Relaxed structures: Fm-3m NaCl(100) on I4/mmm Sm2O2Te(101)

7 cells of NaCl(100) on 4 of Sm2O2Te(101), with [01-3] along [13-1]; the film is strained by +1.9% and −3.5% in the plane and +0.6% along its normal. The learned potential PET-MAD placed the film on the substrate, for up to three pairs of terminations. DFT then relaxed up to 6 Å on each side of the interface, with the rest of the substrate held and the rest of the film rigid, and the same atoms of each slab alone.

The interface (49 Cl, 49 Na, 40 O, 40 Sm and 20 Te atoms), relaxed in r2SCAN+rVV10:
198
Lattice="-5.9871 6.6445 0 -9.9785 -6.6445 0 0 0 50.4" pbc="T T F"
Sm -9.977 -6.23 6.986
O -7.982 -5.298 7.005
Sm -11.973 0.414 6.986
Sm -7.982 0.414 6.986
Sm -3.99 0.414 6.986
O -9.978 1.346 7.005
O -5.987 1.346 7.005
O -1.995 1.346 7.005
Te -13.975 -1.943 7.917
Te -9.983 -1.943 7.917
Te -5.992 -1.943 7.917
Te -7.987 4.701 7.917
O -9.978 -5.495 8.943
O -11.974 1.149 8.943
O -7.983 1.149 8.943
O -3.991 1.149 8.943
Sm -7.983 -4.475 9.117
Sm -9.979 2.169 9.117
Sm -5.987 2.169 9.117
Sm -1.996 2.169 9.117
Sm -11.975 -0.506 10.458
Sm -7.983 -0.506 10.458
Sm -3.992 -0.506 10.458
Sm -5.987 6.138 10.458
O -13.97 0.574 10.727
O -9.978 0.574 10.727
O -5.987 0.574 10.727
O -1.995 0.574 10.727
Te -9.978 -3.048 11.611
Te -5.987 -3.048 11.611
Te -7.983 3.596 11.611
Te -3.991 3.596 11.611
O -11.974 -0.025 12.562
O -7.983 -0.025 12.562
O -3.991 -0.025 12.562
O -5.987 6.619 12.562
Sm -13.97 1.059 12.904
Sm -9.978 1.059 12.904
Sm -5.987 1.059 12.904
Sm -1.996 1.059 12.904
Sm -11.974 -1.709 14.124
Sm -7.983 -1.709 14.124
Sm -3.991 -1.709 14.124
Sm -5.987 4.936 14.124
O -13.97 -0.625 14.466
O -9.978 -0.625 14.466
O -5.987 -0.625 14.466
O -1.996 -0.625 14.466
Te -9.978 -4.247 15.418
Te -11.974 2.398 15.418
Te -7.983 2.398 15.418
Te -3.991 2.398 15.418
O -11.974 -1.224 16.369
O -7.983 -1.224 16.369
O -3.991 -1.224 16.369
O -5.987 5.42 16.369
Sm -13.97 -0.14 16.711
Sm -9.978 -0.14 16.711
Sm -5.987 -0.14 16.711
Sm -1.996 -0.14 16.711
Sm -11.974 -2.908 17.932
Sm -7.983 -2.908 17.932
Sm -9.979 3.737 17.932
Sm -5.987 3.737 17.932
O -13.97 -1.824 18.273
O -9.978 -1.824 18.273
O -5.987 -1.824 18.273
O -7.983 4.821 18.273
Te -9.978 -5.446 19.225
Te -11.974 1.199 19.225
Te -7.983 1.199 19.225
Te -3.991 1.199 19.225
O -11.976 -2.412 20.183
O -7.992 -2.426 20.192
O -4 -2.416 20.175
O -5.987 4.237 20.166
Sm -13.972 -1.286 20.459
Sm -9.981 -1.295 20.469
Sm -5.994 -1.302 20.49
Sm -2 -1.287 20.468
Sm -9.991 2.599 21.814
Sm -5.985 2.573 21.783
Sm -11.984 -4.063 21.856
Sm -8.003 -4.029 21.892
O -10.01 -2.96 22.045
O -7.982 3.666 22.017
O -3.986 3.666 22.002
O -6.002 -2.962 22.079
Te -10.021 -6.538 23.048
Te -8.027 0.123 22.994
Te -4.056 0.073 22.99
Te -12.019 0.176 23.141
Sm -13.99 -2.183 24.046
O -9.943 3.328 24.03
O -5.965 3.316 23.988
O -12.004 -3.258 24.106
O -8.021 -3.2 24.082
Sm -10.012 -2.193 24.107
Sm -7.965 4.405 24.072
Sm -5.989 -2.293 24.193
Na -9.637 1.464 25.407
Na -5.598 1.661 25.554
Na -11.842 -3.815 26.558
Cl -6.538 -0.619 26.597
Cl -10.396 -1.213 26.749
Na -12.907 0.313 26.725
Cl -2.981 0.452 26.777
Cl -11.667 2.67 26.75
Cl -7.842 3.449 26.757
Cl -4.169 4.467 26.842
Cl -9.362 -4.998 26.865
Na -8.083 -2.747 27.027
Na -6.53 5.942 27.031
Na -4.167 -1.821 27.194
Cl -11.726 -3.602 29.547
Na -10.455 -1.222 29.625
Na -6.764 -0.247 29.569
Cl -12.895 0.177 29.55
Na -3.064 0.684 29.608
Cl -9.179 1.117 29.626
Cl -5.441 2.059 29.629
Na -9.336 -5.03 29.652
Cl -8.004 -2.659 29.678
Na -11.556 2.51 29.664
Na -7.824 3.41 29.658
Na -4.165 4.405 29.667
Cl -6.605 5.845 29.68
Cl -4.303 -1.745 29.753
Cl -9.306 -5.05 32.437
Na -11.73 -3.626 32.437
Na -8.024 -2.677 32.437
Na -4.317 -1.728 32.437
Cl -10.447 -1.253 32.437
Cl -6.741 -0.304 32.437
Na -12.87 0.171 32.437
Cl -3.034 0.645 32.437
Na -9.164 1.12 32.437
Na -5.458 2.069 32.437
Cl -11.587 2.544 32.437
Cl -7.881 3.493 32.437
Cl -4.175 4.442 32.437
Na -6.598 5.866 32.437
Na -9.306 -5.05 35.229
Cl -11.73 -3.626 35.229
Cl -8.024 -2.677 35.229
Cl -4.317 -1.728 35.229
Na -10.447 -1.253 35.229
Na -6.741 -0.304 35.229
Cl -12.87 0.171 35.229
Na -3.034 0.645 35.229
Cl -9.164 1.12 35.229
Cl -5.458 2.069 35.229
Na -11.587 2.544 35.229
Na -7.881 3.493 35.229
Na -4.175 4.442 35.229
Cl -6.598 5.866 35.229
Cl -9.306 -5.05 38.021
Na -11.73 -3.626 38.021
Na -8.024 -2.677 38.021
Na -4.317 -1.728 38.021
Cl -10.447 -1.253 38.021
Cl -6.741 -0.304 38.021
Na -12.87 0.171 38.021
Cl -3.034 0.645 38.021
Na -9.164 1.12 38.021
Na -5.458 2.069 38.021
Cl -11.587 2.544 38.021
Cl -7.881 3.493 38.021
Cl -4.175 4.442 38.021
Na -6.598 5.866 38.021
Na -9.294 -5.047 40.83
Cl -11.726 -3.625 40.8
Cl -8.019 -2.676 40.8
Cl -4.313 -1.727 40.8
Na -10.434 -1.25 40.83
Na -6.728 -0.301 40.83
Cl -12.866 0.172 40.8
Na -3.022 0.648 40.83
Cl -9.16 1.121 40.8
Cl -5.454 2.07 40.8
Na -11.574 2.546 40.83
Na -7.868 3.496 40.83
Na -4.162 4.445 40.83
Cl -6.594 5.867 40.8
Na -11.724 -3.628 43.547
Na -8.017 -2.679 43.547
Na -4.311 -1.73 43.547
Na -12.864 0.168 43.547
Na -9.158 1.118 43.547
Na -5.451 2.067 43.547
Na -6.592 5.864 43.547
Cl -9.301 -5.053 43.657
Cl -10.442 -1.256 43.657
Cl -6.735 -0.307 43.657
Cl -3.029 0.642 43.657
Cl -11.582 2.541 43.657
Cl -7.876 3.49 43.657
Cl -4.169 4.439 43.657

The strained slab of Fm-3m NaCl(100) alone (49 Cl and 49 Na atoms), relaxed in r2SCAN+rVV10:
98
Lattice="-5.9871 6.6445 0 -9.9785 -6.6445 0 0 0 30.24" pbc="T T F"
Cl -9.316 -5.024 6.695
Cl -10.461 -1.224 6.696
Cl -6.753 -0.278 6.7
Cl -3.047 0.676 6.696
Cl -11.601 2.574 6.697
Cl -7.895 3.522 6.697
Cl -4.189 4.471 6.696
Na -11.739 -3.598 6.804
Na -8.036 -2.653 6.808
Na -4.326 -1.7 6.809
Na -12.881 0.2 6.809
Na -9.174 1.149 6.808
Na -5.471 2.096 6.81
Na -6.607 5.892 6.804
Na -9.324 -5.024 9.52
Cl -11.742 -3.597 9.545
Cl -8.041 -2.649 9.549
Cl -4.337 -1.696 9.548
Na -10.46 -1.227 9.509
Na -6.757 -0.275 9.512
Cl -12.886 0.2 9.547
Na -3.048 0.678 9.509
Cl -9.18 1.151 9.545
Cl -5.473 2.1 9.549
Na -11.602 2.572 9.508
Na -7.897 3.524 9.508
Na -4.188 4.47 9.51
Cl -6.615 5.898 9.548
Cl -9.327 -5.018 12.325
Na -11.751 -3.594 12.325
Na -8.044 -2.645 12.325
Na -4.338 -1.695 12.325
Cl -10.468 -1.221 12.325
Cl -6.761 -0.271 12.325
Na -12.891 0.203 12.325
Cl -3.055 0.678 12.325
Na -9.185 1.152 12.325
Na -5.478 2.102 12.325
Cl -11.608 2.576 12.325
Cl -7.902 3.525 12.325
Cl -4.196 4.475 12.325
Na -6.619 5.898 12.325
Na -9.327 -5.018 15.117
Cl -11.751 -3.594 15.117
Cl -8.044 -2.645 15.117
Cl -4.338 -1.695 15.117
Na -10.468 -1.221 15.117
Na -6.761 -0.271 15.117
Cl -12.891 0.203 15.117
Na -3.055 0.678 15.117
Cl -9.185 1.152 15.117
Cl -5.478 2.102 15.117
Na -11.608 2.576 15.117
Na -7.902 3.525 15.117
Na -4.196 4.475 15.117
Cl -6.619 5.898 15.117
Cl -9.327 -5.018 17.91
Na -11.751 -3.594 17.91
Na -8.044 -2.645 17.91
Na -4.338 -1.695 17.91
Cl -10.468 -1.221 17.91
Cl -6.761 -0.271 17.91
Na -12.891 0.203 17.91
Cl -3.055 0.678 17.91
Na -9.185 1.152 17.91
Na -5.478 2.102 17.91
Cl -11.608 2.576 17.91
Cl -7.902 3.525 17.91
Cl -4.196 4.475 17.91
Na -6.619 5.898 17.91
Na -9.315 -5.015 20.718
Cl -11.747 -3.593 20.688
Cl -8.04 -2.643 20.688
Cl -4.334 -1.694 20.688
Na -10.455 -1.218 20.718
Na -6.749 -0.269 20.718
Cl -12.887 0.204 20.688
Na -3.042 0.68 20.718
Cl -9.181 1.153 20.688
Cl -5.474 2.103 20.688
Na -11.595 2.579 20.718
Na -7.889 3.528 20.718
Na -4.183 4.477 20.718
Cl -6.615 5.9 20.688
Na -11.744 -3.596 23.435
Na -8.038 -2.647 23.435
Na -4.332 -1.698 23.435
Na -12.885 0.201 23.435
Na -9.178 1.15 23.435
Na -5.472 2.099 23.435
Na -6.613 5.896 23.435
Cl -9.322 -5.021 23.545
Cl -10.463 -1.224 23.545
Cl -6.756 -0.274 23.545
Cl -3.05 0.675 23.545
Cl -11.603 2.573 23.545
Cl -7.897 3.522 23.545
Cl -4.19 4.472 23.545
